Relaxed structures: Pm-3m ScF3(110) on P63/mmc MoSe2(0001)

4 cells of ScF3(110) on 10 of MoSe2(0001), with [1-10] along [1-100]; the film is strained by +2.6% and +0.5% in the plane and −0.6% along its normal. The learned potential PET-MAD placed the film on the substrate, for up to three pairs of terminations. DFT then relaxed up to 6 Å on each side of the interface, with the rest of the substrate held and the rest of the film rigid, and the same atoms of each slab alone.

The interface (84 F, 40 Mo, 28 Sc and 80 Se atoms), relaxed in r2SCAN+rVV10:
232
Lattice="0 5.733 0 -16.5498 0 0 0 0 60.48" pbc="T T F"
Se -14.89 0.955 7.202
Se -11.58 0.955 7.202
Se -8.27 0.955 7.202
Se -4.96 0.955 7.202
Se -1.65 0.955 7.202
Se -16.545 3.822 7.202
Se -13.235 3.822 7.202
Se -9.925 3.822 7.202
Se -6.615 3.822 7.202
Se -3.305 3.822 7.202
Mo -16.547 1.91 8.857
Mo -13.237 1.91 8.857
Mo -9.927 1.91 8.857
Mo -6.617 1.91 8.857
Mo -3.307 1.91 8.857
Mo -14.892 4.777 8.857
Mo -11.582 4.777 8.857
Mo -8.272 4.777 8.857
Mo -4.962 4.777 8.857
Mo -1.652 4.777 8.857
Se -14.892 0.954 10.505
Se -11.582 0.954 10.505
Se -8.273 0.954 10.505
Se -4.963 0.954 10.505
Se -1.653 0.954 10.505
Se -16.547 3.821 10.505
Se -13.237 3.821 10.505
Se -9.928 3.821 10.505
Se -6.617 3.821 10.505
Se -3.308 3.821 10.505
Se -13.24 1.911 13.79
Se -9.93 1.911 13.79
Se -6.62 1.911 13.79
Se -3.31 1.911 13.79
Se 0 1.911 13.79
Se -14.895 4.777 13.79
Se -11.585 4.777 13.79
Se -8.275 4.777 13.79
Se -4.965 4.777 13.79
Se -1.655 4.777 13.79
Mo -14.895 0.956 15.45
Mo -11.585 0.956 15.45
Mo -8.275 0.956 15.45
Mo -4.965 0.956 15.45
Mo -1.655 0.956 15.45
Mo -13.24 3.822 15.45
Mo -9.93 3.822 15.45
Mo -6.62 3.822 15.45
Mo -3.31 3.822 15.45
Mo 0 3.822 15.45
Se -13.24 1.911 17.109
Se -9.93 1.911 17.109
Se -6.62 1.911 17.109
Se -3.31 1.911 17.109
Se 0 1.911 17.109
Se -14.895 4.777 17.109
Se -11.585 4.777 17.109
Se -8.275 4.777 17.109
Se -4.965 4.777 17.109
Se -1.655 4.777 17.109
Se -14.895 0.956 20.353
Se -11.585 0.956 20.353
Se -8.275 0.956 20.353
Se -4.965 0.956 20.353
Se -1.655 0.956 20.353
Se -13.24 3.822 20.353
Se -9.93 3.822 20.353
Se -6.62 3.822 20.353
Se -3.31 3.822 20.353
Se 0 3.822 20.353
Mo -13.24 1.911 22.013
Mo -9.93 1.911 22.013
Mo -6.62 1.911 22.013
Mo -3.31 1.911 22.013
Mo 0 1.911 22.013
Mo -14.895 4.777 22.013
Mo -11.585 4.777 22.013
Mo -8.275 4.777 22.013
Mo -4.965 4.777 22.013
Mo -1.655 4.777 22.013
Se -14.895 0.956 23.672
Se -11.585 0.956 23.672
Se -8.275 0.956 23.672
Se -4.965 0.956 23.672
Se -1.655 0.956 23.672
Se -13.24 3.822 23.672
Se -9.93 3.822 23.672
Se -6.62 3.822 23.672
Se -3.31 3.822 23.672
Se 0 3.822 23.672
Se -13.254 1.932 26.869
Se -9.937 1.937 26.873
Se -6.632 1.942 26.879
Se -3.327 1.937 26.873
Se -0.009 1.932 26.869
Se -14.906 4.786 26.874
Se -11.595 4.791 26.874
Se -8.283 4.803 26.881
Se -4.981 4.802 26.881
Se -1.668 4.79 26.873
Mo -14.906 0.967 28.52
Mo -11.597 0.975 28.519
Mo -8.287 0.984 28.533
Mo -4.977 0.984 28.533
Mo -1.667 0.974 28.519
Mo -13.25 3.839 28.534
Mo -9.941 3.845 28.535
Mo -6.632 3.848 28.542
Mo -3.323 3.845 28.534
Mo -0.013 3.839 28.534
Se -13.256 1.919 30.174
Se -9.952 1.93 30.181
Se -6.632 1.937 30.194
Se -3.312 1.929 30.179
Se -0.008 1.918 30.173
Se -14.906 4.795 30.186
Se -11.594 4.805 30.181
Se -8.288 4.812 30.189
Se -4.976 4.812 30.188
Se -1.669 4.804 30.181
F -8.642 3.075 32.89
F -4.59 3.084 32.89
F -12.86 3.636 32.882
F -0.371 3.643 32.883
Sc -12.823 3.406 34.683
Sc -8.679 3.401 34.678
Sc -4.55 3.402 34.679
Sc -0.406 3.406 34.683
F -10.75 3.413 34.811
F -2.478 3.411 34.812
F -14.889 3.338 34.868
F -6.615 3.493 34.856
F -12.789 1.812 35.896
F -0.438 1.812 35.895
F -8.712 5.013 35.878
F -4.514 5.014 35.878
F -8.66 1.929 36.001
F -4.57 1.93 36.001
F -12.839 4.902 35.982
F -0.391 4.901 35.983
Sc -12.819 0.538 37.432
Sc -8.682 0.533 37.43
Sc -4.544 0.533 37.43
Sc -0.408 0.538 37.431
F -10.751 0.535 37.468
F -6.613 0.51 37.458
F -2.476 0.536 37.468
F -14.888 0.557 37.458
F -12.819 1.968 38.831
F -8.682 1.968 38.831
F -4.544 1.968 38.831
F -0.407 1.968 38.831
F -12.819 4.835 38.831
F -8.682 4.835 38.831
F -4.544 4.835 38.831
F -0.407 4.835 38.831
F -14.888 3.402 40.248
Sc -12.819 3.402 40.248
F -10.751 3.402 40.248
Sc -8.682 3.402 40.248
F -6.613 3.402 40.248
Sc -4.544 3.402 40.248
F -2.476 3.402 40.248
Sc -0.407 3.402 40.248
F -12.819 1.968 41.664
F -8.682 1.968 41.664
F -4.544 1.968 41.664
F -0.407 1.968 41.664
F -12.819 4.835 41.664
F -8.682 4.835 41.664
F -4.544 4.835 41.664
F -0.407 4.835 41.664
F -14.888 0.535 43.08
Sc -12.819 0.535 43.08
F -10.751 0.535 43.08
Sc -8.682 0.535 43.08
F -6.613 0.535 43.08
Sc -4.544 0.535 43.08
F -2.476 0.535 43.08
Sc -0.407 0.535 43.08
F -12.819 1.968 44.497
F -8.682 1.968 44.497
F -4.544 1.968 44.497
F -0.407 1.968 44.497
F -12.819 4.835 44.497
F -8.682 4.835 44.497
F -4.544 4.835 44.497
F -0.407 4.835 44.497
F -14.888 3.402 45.913
Sc -12.819 3.402 45.913
F -10.751 3.402 45.913
Sc -8.682 3.402 45.913
F -6.613 3.402 45.913
Sc -4.544 3.402 45.913
F -2.476 3.402 45.913
Sc -0.407 3.402 45.913
F -12.819 1.968 47.329
F -8.682 1.968 47.329
F -4.544 1.968 47.329
F -0.407 1.968 47.329
F -12.819 4.835 47.329
F -8.682 4.835 47.329
F -4.544 4.835 47.329
F -0.407 4.835 47.329
F -14.885 0.533 48.701
Sc -12.817 0.535 48.731
F -10.748 0.533 48.701
Sc -8.68 0.535 48.731
F -6.61 0.533 48.701
Sc -4.542 0.535 48.731
F -2.473 0.533 48.701
Sc -0.405 0.535 48.731
F -12.819 1.849 50.234
F -8.681 1.849 50.234
F -4.544 1.849 50.234
F -0.406 1.849 50.234
F -12.82 4.943 50.223
F -8.682 4.943 50.223
F -4.545 4.943 50.223
F -0.407 4.943 50.223
F -14.884 3.392 51.343
F -10.747 3.392 51.343
F -6.609 3.392 51.343
F -2.472 3.392 51.343
Sc -12.816 3.402 51.476
Sc -8.679 3.402 51.476
Sc -4.542 3.402 51.476
Sc -0.404 3.402 51.476
F -12.821 3.426 53.298
F -8.684 3.426 53.298
F -4.546 3.426 53.298
F -0.409 3.426 53.298

The strained slab of Pm-3m ScF3(110) alone (84 F and 28 Sc atoms), relaxed in r2SCAN+rVV10:
112
Lattice="0 5.733 0 -16.5498 0 0 0 0 33.6" pbc="T T F"
F -12.816 3.365 6.577
F -8.678 3.369 6.577
F -4.541 3.372 6.577
F -0.403 3.374 6.577
Sc -12.815 3.399 8.39
Sc -8.677 3.399 8.39
Sc -4.54 3.399 8.39
Sc -0.403 3.399 8.39
F -14.884 3.405 8.555
F -10.746 3.406 8.555
F -6.609 3.405 8.555
F -2.472 3.405 8.555
F -12.816 4.953 9.644
F -8.678 4.953 9.645
F -4.54 4.952 9.645
F -0.404 4.952 9.645
F -12.815 1.862 9.661
F -8.679 1.862 9.661
F -4.541 1.861 9.66
F -0.404 1.861 9.66
Sc -12.815 0.531 11.149
Sc -8.678 0.531 11.149
Sc -4.54 0.531 11.149
Sc -0.403 0.531 11.149
F -14.884 0.53 11.183
F -10.747 0.53 11.182
F -6.609 0.53 11.182
F -2.472 0.53 11.182
F -12.817 1.964 12.552
F -8.679 1.964 12.552
F -4.542 1.964 12.552
F -0.404 1.964 12.552
F -12.817 4.831 12.552
F -8.679 4.831 12.552
F -4.542 4.831 12.552
F -0.404 4.831 12.552
F -14.885 3.397 13.968
Sc -12.817 3.397 13.968
F -10.748 3.397 13.968
Sc -8.679 3.397 13.968
F -6.61 3.397 13.968
Sc -4.542 3.397 13.968
F -2.473 3.397 13.968
Sc -0.404 3.397 13.968
F -12.817 1.964 15.384
F -8.679 1.964 15.384
F -4.542 1.964 15.384
F -0.404 1.964 15.384
F -12.817 4.831 15.384
F -8.679 4.831 15.384
F -4.542 4.831 15.384
F -0.404 4.831 15.384
F -14.885 0.531 16.801
Sc -12.817 0.531 16.801
F -10.748 0.531 16.801
Sc -8.679 0.531 16.801
F -6.61 0.531 16.801
Sc -4.542 0.531 16.801
F -2.473 0.531 16.801
Sc -0.404 0.531 16.801
F -12.817 1.964 18.217
F -8.679 1.964 18.217
F -4.542 1.964 18.217
F -0.404 1.964 18.217
F -12.817 4.831 18.217
F -8.679 4.831 18.217
F -4.542 4.831 18.217
F -0.404 4.831 18.217
F -14.885 3.397 19.634
Sc -12.817 3.397 19.634
F -10.748 3.397 19.634
Sc -8.679 3.397 19.634
F -6.61 3.397 19.634
Sc -4.542 3.397 19.634
F -2.473 3.397 19.634
Sc -0.404 3.397 19.634
F -12.817 1.964 21.05
F -8.679 1.964 21.05
F -4.542 1.964 21.05
F -0.404 1.964 21.05
F -12.817 4.831 21.05
F -8.679 4.831 21.05
F -4.542 4.831 21.05
F -0.404 4.831 21.05
F -14.883 0.529 22.422
F -10.745 0.529 22.422
F -6.608 0.529 22.422
F -2.47 0.529 22.422
Sc -12.815 0.531 22.452
Sc -8.677 0.531 22.452
Sc -4.54 0.531 22.452
Sc -0.402 0.531 22.452
F -12.817 4.938 23.944
F -8.68 4.938 23.944
F -4.542 4.938 23.944
F -0.405 4.938 23.944
F -12.816 1.844 23.954
F -8.678 1.844 23.954
F -4.541 1.844 23.954
F -0.404 1.844 23.954
F -14.882 3.387 25.064
F -10.744 3.387 25.064
F -6.607 3.387 25.064
F -2.469 3.387 25.064
Sc -12.814 3.398 25.196
Sc -8.676 3.398 25.196
Sc -4.539 3.398 25.196
Sc -0.401 3.398 25.196
F -12.819 3.421 27.018
F -8.681 3.421 27.018
F -4.544 3.421 27.018
F -0.406 3.421 27.018
